Relaxed point defects in Ti7C6 (P-1)

Each is one defect in a periodic cell, named by the atoms that it adds and removes. Nearby atoms may have rearranged, and its site needn't be the most stable one. Unless it was free, the lattice is the bulk crystal's, which may come from another functional.

Cu in place of one Ti atom (C54CuTi62), relaxed in r2SCAN:
117
Lattice="0.0002 9.1915 0.0001 7.9725 -4.5955 0.0056 -0.898 -1.5318 -17.5061" pbc="T T T"
C 4.408 1.531 -17.493
C -0.895 4.586 -17.498
Ti 6.163 -4.509 -16.23
Ti 3.482 -3.142 -16.24
Ti 0.967 -1.506 -16.187
Ti 6.322 -1.543 -16.178
Ti 3.457 0.112 -16.228
Cu 0.796 1.402 -16.234
Ti 6.137 1.445 -16.23
Ti 3.638 3.063 -16.171
Ti 0.819 4.685 -16.225
C 5.325 -3.062 -15.005
C 2.646 -1.515 -15.01
C -0.022 -0.047 -14.953
C 5.304 -0.005 -15.004
C 2.702 1.563 -14.967
C -0.025 3.118 -14.974
C 5.312 3.069 -14.999
C 2.646 4.592 -15.008
C -0.006 6.128 -15.001
Ti 1.665 3.064 -13.85
Ti 7.151 -3.157 -13.788
Ti 4.331 -1.53 -13.828
Ti 1.815 0.108 -13.799
Ti 7.136 0.092 -13.759
Ti 4.486 1.445 -13.761
Ti 6.984 3.065 -13.817
Ti 4.477 4.688 -13.77
Ti 1.821 6.052 -13.773
C 6.199 -4.59 -12.499
C 3.542 -3.063 -12.507
C 3.539 0.005 -12.503
C 0.884 1.537 -12.526
C 6.2 1.532 -12.502
C 0.887 4.6 -12.502
Ti 5.266 -3.146 -11.198
Ti 2.754 -1.527 -11.203
Ti -0.055 0.084 -11.199
Ti 5.261 0.081 -11.189
Ti 2.608 1.448 -11.198
Ti 0.1 3.067 -11.202
Ti 5.41 3.069 -11.193
Ti 2.604 4.681 -11.2
Ti -0.048 6.047 -11.193
C 7.086 -3.06 -10.02
C 4.428 -1.533 -10.024
C 1.763 0.003 -10.025
C 7.08 0.001 -10.019
C 4.426 1.536 -10.02
C 1.77 3.061 -10.027
C 7.084 3.064 -10.019
C 4.422 4.597 -10.022
C 1.769 6.133 -10.025
Ti 3.538 -3.063 -8.754
Ti 0.882 -1.531 -8.797
Ti 6.196 -1.533 -8.793
Ti 0.881 1.532 -8.755
Ti 3.539 3.065 -8.795
Ti 3.536 0.001 -8.709
Ti 6.195 1.532 -8.749
Ti 0.88 4.597 -8.71
Ti 6.195 4.597 -8.706
C 5.307 -3.066 -7.48
C 2.654 -1.532 -7.481
C -0.009 0.003 -7.482
C 5.305 0.003 -7.477
C 2.649 1.529 -7.481
C -0.003 3.064 -7.484
C 5.311 3.065 -7.478
C 2.648 4.598 -7.479
C -0.008 6.124 -7.481
Ti 7.125 -2.979 -6.307
Ti 4.471 -1.616 -6.308
Ti 1.662 -0.003 -6.306
Ti 6.977 -0.001 -6.301
Ti 4.469 1.617 -6.304
Ti 1.815 2.98 -6.309
Ti 7.13 2.979 -6.301
Ti 4.32 4.593 -6.302
Ti 1.812 6.212 -6.31
C 6.195 -1.536 -4.998
C 0.877 1.531 -4.997
C 6.193 1.531 -4.998
C 3.534 3.062 -4.998
C 3.533 6.126 -4.999
C 0.878 7.658 -5.002
Ti 5.254 -2.987 -3.733
Ti 2.593 -1.622 -3.732
Ti 0.083 -0.004 -3.679
Ti 5.401 0.002 -3.678
Ti 2.596 1.612 -3.73
Ti -0.062 2.976 -3.734
Ti 5.251 2.977 -3.719
Ti 2.741 4.593 -3.674
Ti -0.06 6.205 -3.724
C 7.083 -3.072 -2.498
C 4.423 -1.536 -2.503
C 1.759 -0.003 -2.5
C 7.078 0 -2.497
C 4.423 1.526 -2.502
C 1.765 3.059 -2.485
C 7.079 3.062 -2.494
C 4.422 4.598 -2.497
C 1.768 6.127 -2.5
Ti 6.245 -1.623 -1.271
Ti 3.443 -0.007 -1.321
Ti 6.248 1.611 -1.267
Ti 3.585 2.968 -1.261
Ti 0.777 4.583 -1.308
Ti 6.098 4.593 -1.313
Ti 3.591 6.207 -1.271
Ti 0.937 7.572 -1.27
Ti 0.943 1.623 -1.246
C 5.315 -3.06 0.003
C 7.936 -1.512 -0.022
C 2.696 1.51 -0.023
C 2.658 7.656 0.001

Cu in place of one C atom (C53CuTi63), relaxed in r2SCAN:
117
Lattice="0.0002 9.1915 0.0001 7.9725 -4.5955 0.0056 -0.898 -1.5318 -17.5061" pbc="T T T"
Ti 6.139 -4.532 -16.261
Ti 3.491 -3.13 -16.259
Ti 3.5 0.08 -16.264
Ti 0.818 4.694 -16.26
Ti 0.957 -1.541 -16.22
Ti 6.28 -1.516 -16.214
Ti 0.823 1.444 -16.237
Ti 6.143 1.455 -16.228
Ti 3.644 3.062 -16.213
C 5.289 -3.072 -15.038
C 2.669 -1.545 -15.042
C -0.013 -0.003 -15.021
C 5.318 -0.003 -15.004
C 2.658 1.528 -15.027
C -0.005 3.073 -15.034
C 5.306 3.059 -15.007
C 2.656 4.616 -15.049
C -0.007 6.138 -15.01
Ti 1.748 3.184 -13.958
Ti 6.979 -3.147 -13.887
Ti 1.886 -0.051 -13.89
Ti 4.35 -1.537 -13.827
Ti 7.142 0.078 -13.77
Ti 4.464 1.445 -13.773
Ti 6.989 3.072 -13.816
Ti 4.458 4.667 -13.78
Ti 1.815 6.062 -13.779
C 6.206 -4.591 -12.497
C 3.54 -3.066 -12.506
C 3.529 0.007 -12.497
C 6.197 1.53 -12.494
Cu 0.898 1.564 -12.509
C 0.883 4.581 -12.502
Ti 5.269 -3.155 -11.192
Ti 2.758 -1.523 -11.197
Ti 5.28 0.071 -11.188
Ti 5.395 3.058 -11.191
Ti 2.594 4.673 -11.195
Ti -0.046 6.064 -11.194
Ti -0.119 -0.033 -11.082
Ti 2.752 1.45 -11.069
Ti 0.018 3.187 -11.07
C 7.081 -3.062 -9.997
C 4.435 -1.54 -10.015
C 1.768 -0.001 -10.001
C 7.078 0.022 -9.975
C 4.447 1.525 -9.976
C 1.771 3.065 -10
C 7.072 3.054 -9.981
C 4.414 4.592 -10.015
C 1.771 6.138 -10.016
Ti 6.178 -1.533 -8.757
Ti 3.549 3.082 -8.76
Ti 0.894 7.645 -8.764
Ti 3.539 -3.064 -8.747
Ti 3.547 -0.013 -8.673
Ti 0.883 1.533 -8.739
Ti 6.198 1.534 -8.72
Ti 0.89 4.609 -8.675
Ti 6.183 4.598 -8.673
C 5.307 -3.067 -7.464
C 2.658 -1.532 -7.467
C -0.008 0.004 -7.463
C 5.306 0 -7.455
C 2.652 1.528 -7.461
C 0 3.066 -7.463
C 5.312 3.069 -7.457
C 2.651 4.602 -7.465
C -0.001 6.127 -7.46
Ti 7.13 -2.976 -6.293
Ti 4.472 -1.615 -6.292
Ti 1.666 -0.001 -6.295
Ti 6.981 0 -6.287
Ti 4.472 1.618 -6.291
Ti 1.819 2.981 -6.297
Ti 7.133 2.983 -6.291
Ti 4.325 4.598 -6.29
Ti 1.817 6.211 -6.295
C 6.198 -1.532 -4.99
C 0.881 1.534 -4.994
C 6.197 1.534 -4.989
C 3.537 3.064 -4.992
C 3.539 6.13 -4.99
C 0.882 7.663 -4.993
Ti 5.259 -2.979 -3.729
Ti 2.601 -1.614 -3.733
Ti 0.089 0.002 -3.683
Ti 5.403 0.002 -3.679
Ti 2.601 1.617 -3.73
Ti -0.057 2.982 -3.732
Ti 5.259 2.983 -3.729
Ti 2.746 4.598 -3.68
Ti -0.056 6.213 -3.733
C 7.085 -3.063 -2.504
C 4.427 -1.527 -2.506
C 1.768 0.003 -2.507
C 7.085 0.003 -2.5
C 4.428 1.533 -2.504
C 1.771 3.068 -2.505
C 7.085 3.067 -2.505
C 4.427 4.597 -2.503
C 1.769 6.128 -2.507
Ti 6.254 -1.611 -1.274
Ti 3.45 0.002 -1.326
Ti 0.939 1.615 -1.277
Ti 6.254 1.616 -1.276
Ti 3.595 2.984 -1.278
Ti 0.793 4.598 -1.326
Ti 6.108 4.598 -1.323
Ti 3.595 6.212 -1.277
Ti 0.936 7.584 -1.28
C 5.319 -3.066 -0.02
C 2.656 -1.526 -0.022
C 2.661 1.537 -0.016
C 7.971 1.538 -0.01
C 0.002 3.067 -0.018
C 5.322 3.064 -0.01
